Relaxed structures: Lu2S2Te

Films of Lu2S2Te with (010) faces were cut to different thicknesses. Each has the bulk's composition, and bare surfaces. Indices refer to the conventional cell of the ordered crystal (Immm). The in-plane lattice was held at the bulk's, and all atoms relaxed.

The (010) surface of Lu2S2Te (Immm), 5.2 Å film, relaxed in HSE06:
10
Lattice="13.2319 0 0 0 4.0968 0 0 0 15.6108" pbc="T T F"
Te 6.616 0 6.162
S 2.829 0 6.366
S 10.403 0 6.366
Lu 4.424 2.048 6.778
Lu 8.808 2.048 6.778
Lu 2.192 0 8.833
Lu 11.04 0 8.833
S 3.787 2.048 9.245
S 9.445 2.048 9.245
Te 0 2.048 9.449

The (010) surface of Lu2S2Te (Immm), 5.2 Å film, relaxed in PBEsol:
10
Lattice="12.9324 0 0 0 4.0268 0 0 0 15.6108" pbc="T T F"
Te 6.466 0 6.109
S 2.715 0 6.383
S 10.218 0 6.383
Lu 4.316 2.013 6.769
Lu 8.617 2.013 6.769
Lu 2.151 0 8.842
Lu 10.782 0 8.842
S 3.752 2.013 9.228
S 9.181 2.013 9.228
Te 0 2.013 9.502

The (010) surface of Lu2S2Te (Immm), 5.2 Å film, relaxed in r2SCAN:
10
Lattice="13.1372 0 0 0 4.0812 0 0 0 15.6108" pbc="T T F"
Te 6.569 0 6.173
S 2.783 0 6.373
S 10.355 0 6.373
Lu 4.383 2.041 6.772
Lu 8.754 2.041 6.772
Lu 2.186 0 8.839
Lu 10.952 0 8.839
S 3.786 2.041 9.238
S 9.351 2.041 9.238
Te 0 2.041 9.437

The (010) surface of Lu2S2Te (Immm), 7.8 Å film, relaxed in HSE06:
15
Lattice="13.2319 0 0 0 4.0968 0 0 0 18.2215" pbc="T T F"
Te 6.616 0 5.872
S 2.817 0 6.483
S 10.414 0 6.483
Lu 4.408 2.048 6.574
Lu 8.824 2.048 6.574
Lu 2.259 0 9.111
Lu 10.973 0 9.111
Te 0 2.048 9.111
S 4.089 2.048 9.111
S 9.143 2.048 9.111
Lu 4.408 2.048 11.647
Lu 8.824 2.048 11.647
S 2.817 0 11.739
S 10.414 0 11.739
Te 6.616 0 12.349

The (010) surface of Lu2S2Te (Immm), 7.8 Å film, relaxed in PBEsol:
15
Lattice="12.9324 0 0 0 4.0268 0 0 0 18.2215" pbc="T T F"
Te 6.466 0 5.868
S 2.71 0 6.508
S 10.223 0 6.508
Lu 4.302 2.013 6.597
Lu 8.63 2.013 6.597
Lu 2.226 0 9.111
Lu 10.706 0 9.111
Te 0 2.013 9.111
S 4.055 2.013 9.111
S 8.878 2.013 9.111
Lu 4.302 2.013 11.625
Lu 8.63 2.013 11.625
S 2.71 0 11.713
S 10.223 0 11.713
Te 6.466 0 12.354

The (010) surface of Lu2S2Te (Immm), 7.8 Å film, relaxed in r2SCAN:
15
Lattice="13.1372 0 0 0 4.0812 0 0 0 18.2215" pbc="T T F"
Te 6.569 0 5.898
S 2.776 0 6.489
S 10.362 0 6.489
Lu 4.367 2.041 6.582
Lu 8.77 2.041 6.582
Lu 2.248 0 9.111
Lu 10.89 0 9.111
Te 0 2.041 9.111
S 4.082 2.041 9.111
S 9.055 2.041 9.111
Lu 4.367 2.041 11.64
Lu 8.77 2.041 11.64
S 2.776 0 11.733
S 10.362 0 11.733
Te 6.569 0 12.323

The (010) surface of Lu2S2Te (Immm), 10.4 Å film, relaxed in HSE06:
20
Lattice="13.2319 0 0 0 4.0968 0 0 0 20.8323" pbc="T T F"
Te 6.616 0 5.951
S 2.846 0 6.415
S 10.386 0 6.415
Lu 4.433 2.048 6.65
Lu 8.799 2.048 6.65
Lu 2.228 0 8.969
Lu 11.004 0 8.969
Te 0 2.048 8.998
S 3.99 2.048 9.171
S 9.242 2.048 9.171
S 2.626 0 11.661
S 10.606 0 11.661
Te 6.616 0 11.834
Lu 4.388 2.048 11.863
Lu 8.844 2.048 11.863
Lu 2.183 0 14.182
Lu 11.049 0 14.182
S 3.77 2.048 14.417
S 9.462 2.048 14.417
Te 0 2.048 14.881

The (010) surface of Lu2S2Te (Immm), 10.4 Å film, relaxed in PBEsol:
20
Lattice="12.9324 0 0 0 4.0268 0 0 0 20.8323" pbc="T T F"
Te 6.466 0 5.951
S 2.737 0 6.451
S 10.195 0 6.451
Lu 4.324 2.013 6.679
Lu 8.608 2.013 6.679
Lu 2.195 0 8.991
Lu 10.738 0 8.991
Te 0 2.013 9.023
S 3.954 2.013 9.183
S 8.979 2.013 9.183
S 2.513 0 11.649
S 10.42 0 11.649
Te 6.466 0 11.809
Lu 4.271 2.013 11.841
Lu 8.661 2.013 11.841
Lu 2.142 0 14.153
Lu 10.791 0 14.153
S 3.729 2.013 14.382
S 9.204 2.013 14.382
Te 0 2.013 14.882

The (010) surface of Lu2S2Te (Immm), 10.4 Å film, relaxed in r2SCAN:
20
Lattice="13.1372 0 0 0 4.0812 0 0 0 20.8323" pbc="T T F"
Te 6.569 0 5.986
S 2.801 0 6.425
S 10.336 0 6.425
Lu 4.389 2.041 6.656
Lu 8.748 2.041 6.656
Lu 2.217 0 8.978
Lu 10.92 0 8.978
Te 0 2.041 9.009
S 3.982 2.041 9.171
S 9.156 2.041 9.171
S 2.587 0 11.661
S 10.55 0 11.661
Te 6.569 0 11.824
Lu 4.352 2.041 11.855
Lu 8.785 2.041 11.855
Lu 2.18 0 14.176
Lu 10.958 0 14.176
S 3.768 2.041 14.407
S 9.369 2.041 14.407
Te 0 2.041 14.846

The (010) surface of Lu2S2Te (Immm), 13.1 Å film, relaxed in HSE06:
25
Lattice="13.2319 0 0 0 4.0968 0 0 0 23.4431" pbc="T T F"
Te 6.616 0 5.92
S 2.817 0 6.424
S 10.415 0 6.424
Lu 4.407 2.048 6.59
Lu 8.825 2.048 6.59
Lu 2.224 0 9.015
Lu 11.008 0 9.015
Te 0 2.048 9.048
S 3.989 2.048 9.112
S 9.243 2.048 9.112
S 2.679 0 11.722
Te 6.616 0 11.722
S 10.553 0 11.722
Lu 4.4 2.048 11.722
Lu 8.832 2.048 11.722
S 3.989 2.048 14.331
S 9.243 2.048 14.331
Lu 2.224 0 14.428
Lu 11.008 0 14.428
Te 0 2.048 14.395
Lu 4.407 2.048 16.853
Lu 8.825 2.048 16.853
S 2.817 0 17.019
S 10.415 0 17.019
Te 6.616 0 17.523

The (010) surface of Lu2S2Te (Immm), 13.1 Å film, relaxed in PBEsol:
25
Lattice="12.9324 0 0 0 4.0268 0 0 0 23.4431" pbc="T T F"
Te 6.466 0 5.942
S 2.703 0 6.474
S 10.23 0 6.474
Lu 4.296 2.013 6.631
Lu 8.637 2.013 6.631
Lu 2.195 0 9.049
Lu 10.737 0 9.049
Te 0 2.013 9.126
S 3.959 2.013 9.133
S 8.974 2.013 9.133
S 2.57 0 11.722
Te 6.466 0 11.722
S 10.362 0 11.722
Lu 4.283 2.013 11.722
Lu 8.65 2.013 11.722
Te 0 2.013 14.317
S 3.959 2.013 14.31
S 8.974 2.013 14.31
Lu 2.195 0 14.394
Lu 10.737 0 14.394
Lu 4.296 2.013 16.812
Lu 8.637 2.013 16.812
S 2.703 0 16.969
S 10.23 0 16.969
Te 6.466 0 17.501

The (010) surface of Lu2S2Te (Immm), 13.1 Å film, relaxed in r2SCAN:
25
Lattice="13.1372 0 0 0 4.0812 0 0 0 23.4431" pbc="T T F"
Te 6.569 0 5.961
S 2.771 0 6.437
S 10.366 0 6.437
Lu 4.363 2.041 6.602
Lu 8.774 2.041 6.602
Lu 2.215 0 9.025
Lu 10.923 0 9.025
Te 0 2.041 9.076
S 3.982 2.041 9.116
S 9.155 2.041 9.116
S 2.642 0 11.722
Te 6.569 0 11.722
S 10.495 0 11.722
Lu 4.362 2.041 11.722
Lu 8.775 2.041 11.722
S 3.982 2.041 14.327
S 9.155 2.041 14.327
Lu 2.215 0 14.418
Lu 10.923 0 14.418
Te 0 2.041 14.368
Lu 4.363 2.041 16.841
Lu 8.774 2.041 16.841
S 2.771 0 17.006
S 10.366 0 17.006
Te 6.569 0 17.482
